Relaxed point defects in In3Ga5O12 (Ia-3d)

Each is one defect in a periodic cell, named by the atoms that it adds and removes. Nearby atoms may have rearranged, and its site needn't be the most stable one. Unless it was free, the lattice is the bulk crystal's, which may come from another functional.

One interstitial Ni atom (Ga20In12NiO48, atomic moments summing to 1.8 μB), loosely relaxed in r2SCAN:
81
Lattice="6.0544 6.0544 -6.0544 6.0544 6.0544 6.0544 6.0544 -6.0544 -6.0544" pbc="T T T"
O 11.691 0.79 -10.382
Ga 10.612 0.034 -9.109
Ga 9.071 3.03 -9.063
O 13.345 2.469 -8.79
O 9.404 1.214 -8.395
Ga 12.098 3.032 -7.578
O 8.392 3.343 -7.25
O 7.879 -0.285 -6.771
O 6.757 -4.209 -6.4
O 11.421 1.82 -6.378
O 12.799 4.222 -6.372
Ga 9.065 -1.499 -6.079
In 9.079 1.527 -6.068
Ga 9.095 4.55 -6.061
In 15.132 4.551 -6.064
Ga 12.12 6.035 -6.058
Ga 12.05 -0.017 -5.984
O 6.745 1.851 -5.759
O 7.851 5.769 -5.506
O 13.938 6.367 -5.365
O 10.247 -0.303 -5.348
O 8.377 -2.682 -4.871
O 14.446 2.734 -4.878
O 9.77 3.35 -4.85
In 5.969 -2.851 -4.568
Ga 6.035 3.033 -4.556
In 12.112 3.042 -4.554
O 6.358 -0.645 -4.245
O 12.405 0.705 -4.216
O 11.788 5.366 -4.241
Ni 7.571 7.19 -4.165
O 9.504 7.356 -3.815
O 8.785 1.19 -3.73
O 15.461 4.88 -3.737
O 4.849 2.339 -3.347
O 7.266 3.594 -3.294
O 13.307 8.389 -3.34
Ga 15.137 3.063 -3.068
Ga 10.582 6.082 -3.06
Ga 9.134 -2.953 -3.04
In 4.542 0.019 -3.047
Ga 7.577 0.002 -3.037
In 10.596 0.007 -3.034
Ga 9.14 2.959 -3.011
In 13.623 6.067 -3.039
O 4.846 -2.308 -2.719
O 10.943 2.322 -2.724
O 13.314 3.747 -2.741
In 7.57 5.575 -2.542
O 2.725 1.218 -2.384
O 8.789 -1.172 -2.33
O 9.511 4.793 -2.272
O 11.786 6.765 -1.852
O 6.368 0.678 -1.837
O 5.627 5.298 -1.766
In 6.033 2.923 -1.496
Ga 12.125 3.055 -1.529
In 12.115 9.092 -1.523
O 8.404 2.729 -1.184
O 3.709 3.351 -1.227
O 9.787 8.774 -1.214
O 4.239 -0.31 -0.721
O 10.257 0.323 -0.728
O 7.873 6.32 -0.56
O 11.426 4.256 -0.323
In 3.114 1.539 -0.179
Ga 12.058 0.014 -0.075
Ga 9.084 1.518 0.012
Ga 12.109 6.096 -0.035
Ga 9.103 7.584 -0.005
In 9.105 4.524 0.107
O 5.38 1.818 0.283
O 6.731 4.212 0.302
O 11.407 10.298 0.309
O 10.289 6.376 0.69
O 9.757 2.743 1.208
Ga 6.051 3.013 1.51
O 8.77 4.864 2.352
O 4.88 3.757 2.705
Ga 7.56 6.064 3.025
O 6.347 5.356 4.198

One interstitial Ni atom (Ga20In12NiO48, charge +1, atomic moments summing to 1 μB), loosely relaxed in r2SCAN:
81
Lattice="6.0544 6.0544 -6.0544 6.0544 6.0544 6.0544 6.0544 -6.0544 -6.0544" pbc="T T T"
O 11.701 0.78 -10.375
Ga 10.607 0.034 -9.11
Ga 9.073 3.03 -9.064
O 13.337 2.467 -8.8
O 9.403 1.214 -8.394
Ga 12.097 3.035 -7.579
O 8.393 3.344 -7.249
O 7.881 -0.283 -6.772
O 6.75 -4.204 -6.395
O 11.426 1.824 -6.376
O 12.798 4.222 -6.371
Ga 9.067 -1.497 -6.082
In 9.078 1.528 -6.068
Ga 9.094 4.552 -6.062
In 15.13 4.551 -6.066
Ga 12.118 6.036 -6.057
Ga 12.051 -0.015 -5.984
O 6.746 1.851 -5.76
O 7.855 5.774 -5.497
O 10.246 -0.298 -5.351
O 13.938 6.368 -5.366
O 8.387 -2.69 -4.877
O 14.447 2.735 -4.879
O 9.765 3.348 -4.852
In 5.975 -2.856 -4.57
Ga 6.034 3.032 -4.557
In 12.114 3.041 -4.555
O 6.357 -0.647 -4.244
O 12.405 0.702 -4.215
O 11.79 5.366 -4.24
Ni 7.571 7.179 -4.152
O 9.492 7.347 -3.804
O 8.786 1.189 -3.727
O 15.458 4.882 -3.739
O 4.85 2.339 -3.346
O 7.26 3.593 -3.289
O 13.308 8.392 -3.341
Ga 15.137 3.063 -3.068
Ga 10.586 6.082 -3.06
Ga 9.134 -2.953 -3.04
In 4.542 0.018 -3.046
Ga 7.576 0.002 -3.037
In 10.596 0.007 -3.034
Ga 9.14 2.958 -3.012
In 13.623 6.068 -3.04
O 4.847 -2.307 -2.723
O 10.945 2.326 -2.73
O 13.312 3.746 -2.743
In 7.569 5.564 -2.535
O 2.727 1.217 -2.382
O 8.789 -1.172 -2.333
O 9.506 4.798 -2.278
O 11.789 6.766 -1.853
O 6.365 0.679 -1.838
O 5.631 5.307 -1.772
In 6.027 2.919 -1.496
Ga 12.124 3.056 -1.531
In 12.116 9.093 -1.523
O 8.41 2.737 -1.181
O 3.712 3.35 -1.228
O 9.781 8.777 -1.212
O 4.235 -0.304 -0.72
O 10.255 0.319 -0.726
O 7.878 6.317 -0.564
O 11.425 4.255 -0.322
In 3.108 1.543 -0.174
Ga 12.058 0.014 -0.075
Ga 9.084 1.519 0.011
Ga 12.111 6.095 -0.034
Ga 9.104 7.584 -0.003
In 9.11 4.523 0.109
O 5.376 1.82 0.286
O 6.726 4.209 0.291
O 11.412 10.295 0.305
O 10.288 6.373 0.689
O 9.761 2.741 1.208
Ga 6.052 3.016 1.509
O 8.771 4.865 2.348
O 4.882 3.753 2.709
Ga 7.561 6.065 3.025
O 6.348 5.36 4.199

One interstitial Ni atom (Ga20In12NiO48, charge +3, atomic moments summing to 1 μB), loosely relaxed in r2SCAN:
81
Lattice="6.0544 6.0544 -6.0544 6.0544 6.0544 6.0544 6.0544 -6.0544 -6.0544" pbc="T T T"
O 11.295 0.856 -10.406
Ga 10.87 -0.792 -9.709
O 13.05 2.021 -8.911
Ni 11.27 1.418 -8.584
O 9.436 1.294 -8.413
Ga 12.477 3.36 -7.653
O 8.398 3.418 -7.254
O 7.912 -0.294 -6.789
O 11.505 1.831 -6.76
O 6.735 -4.232 -6.312
In 9.104 1.53 -6.177
Ga 9.141 -1.485 -6.1
Ga 6.087 0.026 -6.086
O 12.713 4.233 -6.11
Ga 9.069 4.535 -5.958
In 15.002 4.515 -5.999
Ga 12.072 6.098 -5.92
O 6.805 1.878 -5.801
O 10.325 -0.198 -5.498
O 5.343 4.39 -5.287
O 13.952 6.403 -5.32
O 7.822 5.743 -5.221
O 8.42 -2.681 -4.85
O 14.458 2.645 -4.882
O 9.785 3.2 -4.861
In 6.069 -2.868 -4.637
Ga 6.144 2.895 -4.492
In 12.105 3.043 -4.464
O 6.356 -0.631 -4.257
O 12.442 0.732 -4.276
O 11.852 5.399 -4.117
O 15.24 4.761 -3.69
O 8.825 1.009 -3.585
O 9.431 7.286 -3.622
O 13.281 8.511 -3.353
O 4.867 2.309 -3.316
O 7.297 3.601 -3.258
In 10.684 0.073 -3.09
Ga 7.533 -0.084 -2.965
In 4.525 0.028 -3.042
Ga 9.112 2.916 -2.972
In 7.751 5.927 -3.001
In 13.689 6.11 -3.013
Ga 10.66 6.079 -2.948
O 4.964 -2.346 -2.729
O 10.922 2.267 -2.685
O 13.288 3.617 -2.714
O 9.483 4.791 -2.354
O 2.714 1.171 -2.267
O 8.116 -1.67 -2.183
O 5.79 5.531 -2.119
O 6.317 0.609 -1.766
O 11.858 6.835 -1.81
In 6.109 2.852 -1.469
Ga 12.113 2.999 -1.501
In 12.176 9.08 -1.55
O 8.419 2.658 -1.169
O 3.767 3.329 -1.208
O 9.918 8.871 -1.167
O 10.194 0.155 -0.787
O 7.946 6.358 -0.746
O 4.187 -0.28 -0.549
O 11.461 4.261 -0.363
Ga 6.109 6.103 -0.072
Ga 12.1 0.042 -0.035
In 3.039 1.532 0.032
In 9.106 4.546 -0.042
Ga 9.164 7.574 -0.042
Ga 9.163 1.491 0.051
O 6.686 4.268 0.181
O 5.354 1.861 0.386
O 10.321 6.362 0.653
O 9.741 2.851 1.162
Ga 6.034 3.153 1.492
O 8.795 4.921 2.339
O 4.797 3.92 2.674
Ga 3.127 3.031 2.99
Ga 9.054 3.122 3.004
Ga 7.567 6.074 3.036
Ga 9.024 8.992 3.054
O 6.382 5.328 4.27

One interstitial P atom (Ga20In12O48P, charge -1), loosely relaxed in r2SCAN:
81
Lattice="6.0544 6.0544 -6.0544 6.0544 6.0544 6.0544 6.0544 -6.0544 -6.0544" pbc="T T T"
O 11.843 0.658 -10.269
Ga 10.585 -0.023 -9.15
Ga 9.167 2.96 -9.108
O 13.347 2.316 -8.832
O 9.427 1.191 -8.447
Ga 12.14 2.972 -7.633
O 8.517 3.27 -7.172
O 7.893 -0.238 -6.769
O 11.355 1.812 -6.476
O 12.811 4.272 -6.497
O 6.737 -4.287 -6.379
Ga 9.019 -1.499 -6.069
In 9.14 1.511 -6.035
Ga 9.167 4.509 -5.994
In 15.143 4.538 -6.049
Ga 6.062 5.982 -5.99
O 6.703 1.813 -5.75
O 13.985 6.437 -5.511
O 10.243 -0.329 -5.358
O 7.932 5.72 -5.37
O 8.383 -2.729 -4.875
O 14.463 2.897 -4.854
O 9.912 3.387 -4.734
In 12.125 3.453 -4.664
In 6.085 -3.031 -4.614
Ga 6.045 2.982 -4.513
O 6.365 -0.651 -4.268
O 11.887 5.551 -4.258
O 8.779 1.226 -3.792
O 9.426 7.249 -3.768
O 11.965 1.658 -3.683
O 15.356 4.898 -3.682
O 7.288 3.762 -3.428
O 4.809 2.339 -3.321
O 13.324 8.42 -3.29
In 4.575 -0.001 -3.083
Ga 7.585 0.02 -3.097
In 7.617 6.019 -3.112
In 10.6 -0.029 -2.951
Ga 9.042 3.004 -2.99
Ga 15.074 3.058 -2.994
Ga 10.612 6.081 -3.033
In 13.646 6.137 -3
Ga 9.08 9.06 -3.013
O 4.958 -2.427 -2.835
O 13.232 3.794 -2.663
O 8.785 -1.173 -2.41
O 9.526 4.782 -2.378
O 2.791 1.166 -2.167
O 6.34 0.694 -1.927
O 10.419 2.185 -1.932
O 5.655 5.232 -1.907
O 11.787 6.777 -1.833
Ga 12.044 2.926 -1.564
In 6.002 3.022 -1.524
In 12.016 9.021 -1.46
O 8.137 2.723 -1.243
O 3.678 3.375 -1.211
O 9.668 8.718 -1.158
O 7.928 6.265 -1.002
O 4.311 -0.367 -0.65
O 10.294 0.109 -0.616
Ga 9.192 1.55 -0.254
O 11.505 4.232 -0.328
Ga 5.945 5.941 -0.205
Ga 6.128 0.109 -0.09
In 9.109 4.507 -0.116
In 3.066 1.512 0.012
Ga 12.085 6.05 -0.029
Ga 8.854 7.501 0.082
O 5.345 1.869 0.294
O 6.762 4.183 0.281
O 11.381 10.225 0.391
O 10.199 6.33 0.65
O 9.76 2.719 1.069
Ga 6.091 3.041 1.524
P 6.939 6.675 1.594
O 8.94 4.762 2.502
O 4.858 3.674 2.75
Ga 7.748 5.813 3.384
O 6.368 5.199 4.371

One interstitial P atom (Ga20In12O48P, charge +1), loosely relaxed in r2SCAN:
81
Lattice="6.0544 6.0544 -6.0544 6.0544 6.0544 6.0544 6.0544 -6.0544 -6.0544" pbc="T T T"
O 11.6 0.432 -10.491
P 11.157 1.894 -9.961
Ga 10.445 0.041 -8.768
O 13.42 2.272 -8.66
O 9.082 1.128 -8.078
Ga 12.056 3.024 -7.651
O 8.234 3.464 -7.181
O 7.707 -0.598 -6.648
O 6.898 -4.22 -6.488
O 11.407 1.851 -6.387
O 12.75 4.224 -6.416
Ga 9.191 -1.492 -6.122
Ga 12.123 0.056 -6.068
In 15.164 4.539 -6.075
Ga 9.067 4.587 -6.005
Ga 12.105 6.041 -6.044
In 9.008 1.544 -5.94
O 6.782 1.805 -5.724
O 10.27 -0.236 -5.396
O 13.949 6.287 -5.403
O 7.854 5.774 -5.281
O 14.486 2.79 -4.903
O 9.744 3.34 -4.858
O 8.644 -2.697 -4.842
In 6.586 -2.586 -4.822
In 12.106 3.033 -4.607
Ga 6.084 3.063 -4.555
O 12.425 0.733 -4.269
O 6.372 -0.585 -4.182
O 11.809 5.347 -4.218
O 8.778 1.207 -3.665
O 9.425 7.255 -3.722
O 15.43 4.91 -3.61
O 4.878 2.37 -3.373
O 7.262 3.685 -3.282
O 13.264 8.391 -3.33
In 10.612 0.004 -3.055
In 4.55 0.005 -3.013
Ga 9.101 3.044 -3.014
In 13.563 5.964 -2.987
In 7.61 6.055 -3
Ga 10.603 6.054 -3.042
Ga 9.147 9.054 -2.965
Ga 7.586 0.033 -2.946
Ga 14.961 9.153 -2.854
O 10.9 2.33 -2.761
O 13.293 3.662 -2.781
O 4.624 -2.166 -2.508
O 2.788 1.143 -2.462
O 9.384 4.873 -2.356
O 8.765 -1.215 -2.32
O 6.359 0.733 -1.798
O 5.811 5.423 -1.848
O 11.793 6.745 -1.828
Ga 12.086 3.013 -1.564
In 6.031 3.012 -1.518
In 12.089 9.074 -1.519
O 3.754 3.311 -1.24
O 9.849 8.757 -1.185
O 8.476 2.782 -1.102
O 10.316 0.323 -0.781
O 7.915 6.367 -0.664
O 4.19 -0.236 -0.607
O 11.29 4.205 -0.361
Ga 9.05 1.427 -0.07
In 3.095 1.521 0.014
In 9.045 4.598 -0.043
Ga 12.046 6.113 -0.018
Ga 9.099 7.591 0.004
O 6.665 4.24 0.247
O 11.464 10.272 0.242
O 5.394 1.834 0.33
O 10.278 6.38 0.722
O 9.724 2.284 1.465
Ga 6.05 3.066 1.51
O 8.69 4.745 2.16
O 4.87 3.767 2.729
Ga 7.601 6.048 2.905
Ga 9.098 9.078 2.986
O 6.407 5.395 4.127
Ga 6.138 6.033 5.893

One interstitial P atom (Ga20In12O48P, charge +3), loosely relaxed in r2SCAN:
81
Lattice="6.0544 6.0544 -6.0544 6.0544 6.0544 6.0544 6.0544 -6.0544 -6.0544" pbc="T T T"
O 11.846 0.734 -10.2
Ga 10.572 0.019 -9.1
Ga 9.123 3.087 -8.995
Ga 15.018 3.055 -9.02
O 13.289 2.344 -8.702
O 9.401 1.226 -8.351
Ga 12.102 3.011 -7.489
O 8.373 3.379 -7.203
O 7.925 -0.234 -6.691
O 6.712 -4.218 -6.319
O 12.792 4.295 -6.347
O 11.516 1.771 -6.218
Ga 8.955 -1.581 -6.131
In 9.004 1.587 -6.064
Ga 9.106 4.597 -6.056
Ga 6.047 0.009 -6.044
In 15.083 4.529 -5.969
Ga 6.099 6.011 -5.911
O 6.719 1.817 -5.738
O 10.438 -0.58 -5.497
O 7.928 5.766 -5.28
O 13.775 6.529 -5.223
O 14.38 2.687 -4.894
O 9.799 3.369 -4.897
O 8.363 -2.672 -4.803
In 6.033 -3.007 -4.491
Ga 6.056 2.979 -4.496
In 12.096 3.266 -4.549
O 11.705 5.411 -4.256
O 6.305 -0.714 -4.225
P 11.015 -0.702 -4.042
O 8.689 1.225 -3.889
O 15.426 4.883 -3.76
O 9.398 7.333 -3.67
O 4.774 2.298 -3.367
O 7.229 3.661 -3.257
O 13.298 8.479 -3.221
Ga 7.52 0.016 -3.083
Ga 15.083 3.036 -3.06
Ga 9.058 3.098 -3.138
In 7.597 6.069 -3.059
In 4.511 0.028 -3.031
Ga 10.58 6.103 -3.001
In 13.6 6.099 -2.994
O 11.125 2.396 -2.862
O 13.34 3.864 -2.701
O 4.876 -2.347 -2.631
In 10.17 0.601 -2.251
O 2.562 1.271 -2.338
O 9.392 4.837 -2.348
O 8.685 -1.162 -2.23
O 6.354 0.745 -1.853
O 5.731 5.317 -1.884
O 11.822 6.748 -1.823
In 5.922 2.975 -1.581
Ga 12.2 3.065 -1.51
O 8.873 2.292 -1.415
In 12.151 9.105 -1.417
O 9.87 8.853 -1.254
O 3.666 3.317 -1.233
O 4.179 -0.238 -0.751
O 7.997 6.396 -0.794
O 11.444 4.238 -0.329
Ga 6.251 6.069 -0.273
O 10.239 0.245 -0.23
In 9.224 4.551 -0.073
Ga 5.996 0.051 -0.034
In 2.999 1.538 0.033
O 7.058 3.963 0.031
Ga 9.157 7.618 -0.047
Ga 9.028 1.564 0.244
O 5.287 1.851 0.287
O 11.461 10.252 0.395
O 10.271 6.37 0.662
O 9.771 2.84 1.265
Ga 6.344 2.865 1.348
O 6.387 5.961 1.692
O 4.992 3.831 2.338
O 8.824 4.894 2.445
Ga 7.569 5.95 3.219
O 6.297 5.344 4.353

One interstitial P atom (Ga20In12O48P, charge +5), loosely relaxed in r2SCAN:
81
Lattice="6.0544 6.0544 -6.0544 6.0544 6.0544 6.0544 6.0544 -6.0544 -6.0544" pbc="T T T"
O 11.601 0.856 -9.417
O 13.295 2.52 -8.942
Ga 10.444 -0.789 -8.587
O 10.804 3.147 -8.449
P 11.111 1.657 -8.171
Ga 12.689 3.981 -8.072
O 9.71 0.962 -7.988
O 9.763 -2.236 -7.541
O 8.284 3.294 -7.285
O 11.825 1.588 -6.847
O 7.806 -0.285 -6.698
O 6.58 -4.294 -6.31
O 12.704 4.31 -6.333
Ga 9.08 4.497 -6.114
In 15.146 4.575 -6.069
Ga 9.089 -1.444 -6.044
In 8.84 1.498 -5.944
O 6.674 1.767 -5.679
O 10.361 -0.258 -5.404
O 7.794 5.689 -5.379
O 13.859 6.467 -5.405
O 8.454 -2.77 -5.001
O 9.89 3.209 -5.029
O 14.416 2.735 -4.934
In 6.101 -3.014 -4.678
In 12.116 3.047 -4.66
Ga 6.04 3.049 -4.542
O 12.493 0.808 -4.352
O 11.72 5.406 -4.301
O 15.33 4.954 -3.859
O 8.81 1.158 -3.76
O 9.28 7.196 -3.725
O 6.16 -1.01 -3.606
O 7.384 3.618 -3.443
O 13.335 8.32 -3.352
O 4.789 2.455 -3.343
In 10.638 0.011 -3.158
In 13.514 6.033 -3.204
Ga 9.19 2.993 -3.058
Ga 14.988 3.071 -3.111
Ga 10.56 6.066 -3.081
Ga 7.551 0.157 -3.008
In 4.479 0.329 -3.018
In 7.644 5.847 -3.022
O 10.943 2.251 -2.774
O 13.205 3.778 -2.786
O 9.496 4.772 -2.389
O 8.533 -1.241 -2.28
O 2.611 1.379 -2.219
O 11.767 6.817 -1.927
O 6.359 0.843 -1.811
O 6.018 5.042 -1.757
Ga 12.085 3.003 -1.559
In 6.291 2.955 -1.467
In 12.035 9.066 -1.524
O 8.505 2.715 -1.201
O 9.771 8.797 -1.237
O 4.168 -0.29 -0.763
O 10.259 0.273 -0.688
O 8.034 6.259 -0.739
O 11.479 4.25 -0.31
Ga 12.024 6.109 -0.195
Ga 5.973 0.097 0.013
In 9.189 4.532 -0.033
Ga 6.24 5.903 0.046
Ga 9.107 7.571 -0.045
In 2.959 1.446 0.051
Ga 9.129 1.527 0.063
O 5.214 1.935 0.254
O 11.438 10.294 0.286
O 6.953 4.183 0.512
O 10.357 6.399 0.713
O 9.814 2.77 1.285
Ga 6.02 2.996 1.527
O 8.915 5.035 2.466
O 4.81 3.74 2.697
Ga 3.056 2.98 2.965
Ga 8.884 3.245 2.967
Ga 7.578 6.195 2.979
O 6.349 5.369 4.058
Ga 6.061 5.959 5.826

One interstitial P atom (Ga20In12O48P, atomic moments summing to 0.6 μB), loosely relaxed in r2SCAN:
81
Lattice="6.0544 6.0544 -6.0544 6.0544 6.0544 6.0544 6.0544 -6.0544 -6.0544" pbc="T T T"
O 11.832 0.654 -10.274
Ga 10.561 -0.067 -9.195
Ga 9.185 2.955 -9.113
O 13.358 2.325 -8.842
O 9.415 1.16 -8.477
Ga 12.179 3.013 -7.632
O 8.529 3.288 -7.188
O 7.904 -0.262 -6.793
O 11.377 1.87 -6.459
O 12.855 4.277 -6.452
O 6.742 -4.293 -6.374
Ga 12.023 -0.027 -6.33
Ga 9.067 -1.489 -6.091
In 9.118 1.511 -6.032
Ga 9.179 4.508 -5.979
In 15.11 4.516 -6.009
Ga 6.062 5.978 -5.981
O 6.742 1.802 -5.76
O 10.282 -0.29 -5.398
O 7.936 5.714 -5.367
O 13.977 6.453 -5.45
O 8.401 -2.709 -4.899
O 14.405 2.678 -4.87
O 9.895 3.367 -4.716
In 12.08 3.41 -4.664
In 6.081 -3.028 -4.612
Ga 6.053 2.959 -4.524
O 6.356 -0.652 -4.274
O 11.862 5.523 -4.253
O 8.785 1.212 -3.761
O 9.43 7.264 -3.766
O 15.345 4.819 -3.744
O 11.896 1.578 -3.636
O 4.807 2.303 -3.35
O 7.269 3.736 -3.405
O 13.321 8.455 -3.296
In 4.599 -0.012 -3.063
Ga 7.562 0.021 -3.097
In 7.611 6.03 -3.117
Ga 9.017 3.01 -2.958
Ga 15.068 2.99 -3.013
Ga 10.6 6.077 -3.029
In 13.632 6.135 -3.034
In 10.52 -0.041 -2.852
O 4.963 -2.405 -2.81
O 13.205 3.725 -2.727
O 8.731 -1.19 -2.389
O 9.465 4.818 -2.363
O 2.803 1.146 -2.159
O 6.347 0.697 -1.902
O 10.39 2.206 -1.89
O 5.675 5.251 -1.941
O 11.79 6.78 -1.841
Ga 12.038 2.921 -1.548
In 5.99 3.033 -1.531
In 12.067 9.038 -1.478
O 8.114 2.75 -1.184
O 3.689 3.372 -1.244
O 9.736 8.792 -1.206
O 7.907 6.341 -0.964
O 4.322 -0.363 -0.63
O 10.269 0.094 -0.591
O 11.505 4.232 -0.332
Ga 9.183 1.555 -0.224
Ga 6.132 0.128 -0.061
In 9.098 4.507 -0.077
Ga 9.018 7.53 -0.078
In 3.069 1.517 0.021
Ga 12.108 6.036 -0.045
O 5.358 1.904 0.296
O 6.768 4.285 0.313
O 11.403 10.21 0.378
O 10.211 6.322 0.625
O 9.79 2.712 1.091
Ga 6.092 3.092 1.516
P 6.859 6.644 1.668
O 8.952 4.767 2.466
O 4.855 3.739 2.726
Ga 3.035 3.035 2.991
Ga 7.788 5.779 3.423
O 6.355 5.225 4.358

One interstitial P atom (Ga20In12O48P, charge +2, atomic moments summing to 0.7 μB), loosely relaxed in r2SCAN:
81
Lattice="6.0544 6.0544 -6.0544 6.0544 6.0544 6.0544 6.0544 -6.0544 -6.0544" pbc="T T T"
O 11.854 0.79 -10.33
Ga 10.63 0.039 -9.094
Ga 9.118 3.04 -9.06
O 13.342 2.353 -8.885
O 9.445 1.242 -8.401
Ga 12.104 3.007 -7.6
O 8.41 3.382 -7.245
O 7.886 -0.245 -6.815
O 6.74 -4.198 -6.445
O 11.441 1.82 -6.38
O 12.781 4.221 -6.406
Ga 9.073 -1.453 -6.114
In 9.079 1.551 -6.074
In 15.113 4.559 -6.079
Ga 12.074 6.035 -6.063
Ga 9.09 4.573 -6.031
Ga 12.032 -0.025 -5.949
O 6.752 1.875 -5.786
O 7.842 5.851 -5.373
O 13.903 6.374 -5.378
O 10.229 -0.275 -5.333
O 8.399 -2.64 -4.893
O 14.445 2.761 -4.903
O 9.748 3.355 -4.841
In 6.069 -2.817 -4.623
Ga 6.026 3.031 -4.565
In 12.112 3.048 -4.575
O 6.378 -0.615 -4.262
O 11.748 5.372 -4.265
O 12.393 0.695 -4.205
P 7.567 6.93 -3.929
O 15.479 4.921 -3.773
O 9.338 7.292 -3.834
O 8.796 1.181 -3.715
O 4.825 2.345 -3.367
O 7.248 3.487 -3.259
O 13.343 8.41 -3.345
Ga 9.143 -2.904 -3.072
In 4.542 0.033 -3.06
Ga 15.127 3.088 -3.102
Ga 10.562 6.066 -3.064
In 13.622 6.098 -3.071
Ga 7.563 0.028 -3.029
In 10.594 0.012 -3.041
Ga 9.158 2.925 -2.995
O 4.91 -2.298 -2.757
O 13.309 3.784 -2.782
O 10.959 2.308 -2.746
O 2.71 1.234 -2.414
O 8.76 -1.174 -2.331
In 7.568 5.324 -2.286
O 9.582 4.75 -2.243
O 11.768 6.8 -1.892
O 6.333 0.684 -1.831
O 5.554 5.281 -1.719
Ga 12.123 3.084 -1.572
In 5.946 2.874 -1.481
In 12.127 9.102 -1.534
O 3.675 3.367 -1.255
O 8.428 2.76 -1.154
O 9.752 8.773 -1.248
O 4.169 -0.265 -0.719
O 10.24 0.321 -0.715
O 7.89 6.29 -0.451
O 11.469 4.279 -0.336
In 3.023 1.602 -0.212
Ga 12.039 0.041 -0.133
Ga 12.124 6.127 -0.059
Ga 9.064 1.525 0.026
Ga 9.115 7.592 -0.002
In 9.199 4.509 0.154
O 5.311 1.813 0.323
O 6.705 4.188 0.268
O 11.438 10.323 0.301
O 10.316 6.394 0.683
O 9.834 2.704 1.216
Ga 6.074 3.006 1.502
O 8.802 4.859 2.34
O 4.889 3.738 2.703
Ga 7.574 6.058 2.998
O 6.375 5.355 4.195

One interstitial P atom (Ga20In12O48P, charge +4, atomic moments summing to 0.8 μB), loosely relaxed in r2SCAN:
81
Lattice="6.0544 6.0544 -6.0544 6.0544 6.0544 6.0544 6.0544 -6.0544 -6.0544" pbc="T T T"
O 11.84 0.708 -10.176
Ga 10.543 0.022 -9.087
Ga 15.042 3.015 -9.071
Ga 9.113 3.127 -8.951
O 13.302 2.374 -8.71
O 9.389 1.242 -8.333
Ga 12.153 3.064 -7.48
O 8.356 3.398 -7.157
O 7.909 -0.207 -6.688
O 12.92 4.37 -6.36
O 6.626 -4.242 -6.305
Ga 8.892 -1.591 -6.159
O 11.571 1.806 -6.214
In 9.002 1.603 -6.057
Ga 6.038 -0.008 -6.034
In 15.174 4.411 -5.993
Ga 9.129 4.604 -6.04
Ga 6.069 6.011 -5.884
O 6.725 1.791 -5.692
O 10.371 -0.578 -5.488
O 7.91 5.764 -5.316
O 13.582 6.954 -5.127
O 14.38 2.636 -4.887
O 9.824 3.366 -4.89
O 8.337 -2.714 -4.849
In 12.131 3.284 -4.564
In 6.017 -3.006 -4.48
Ga 6.056 2.959 -4.468
O 11.736 5.419 -4.291
O 6.325 -0.718 -4.208
P 11.028 -0.848 -4.125
O 8.792 1.196 -3.846
O 15.364 4.936 -3.815
O 9.386 7.303 -3.685
O 4.743 2.283 -3.364
O 7.233 3.636 -3.234
Ga 7.556 0.013 -3.088
Ga 15.05 3.037 -3.064
Ga 9.073 3.088 -3.142
In 7.602 6.055 -3.075
O 13.265 8.596 -3.123
In 4.522 0.01 -3.03
Ga 10.595 6.096 -3.031
In 13.595 6.121 -2.956
O 11.207 2.316 -2.909
O 13.327 3.889 -2.698
O 4.882 -2.325 -2.59
O 8.831 -1.148 -2.351
O 9.41 4.833 -2.397
O 2.489 1.305 -2.273
In 10.248 0.595 -2.226
O 6.419 0.775 -1.85
O 5.703 5.318 -1.866
O 11.807 6.747 -1.822
In 5.865 3.014 -1.567
Ga 12.198 3.046 -1.52
O 9.049 2.371 -1.374
In 12.14 9.059 -1.388
O 3.647 3.378 -1.286
O 9.859 8.812 -1.255
O 4.197 -0.253 -0.778
O 8.007 6.358 -0.821
O 11.463 4.232 -0.34
Ga 6.267 6.097 -0.286
O 10.144 0.187 -0.189
Ga 5.985 0.084 -0.064
In 9.237 4.494 -0.147
In 2.974 1.537 -0.003
O 7.056 3.94 0.048
Ga 9.157 7.559 -0.041
Ga 9.059 1.584 0.271
O 5.186 1.88 0.25
O 11.476 10.23 0.387
O 10.265 6.317 0.671
Ga 6.482 2.654 1.292
O 9.787 2.863 1.313
O 6.337 5.927 1.703
O 4.956 3.744 2.299
O 8.806 4.93 2.515
Ga 7.531 5.966 3.258
O 6.128 5.426 4.299
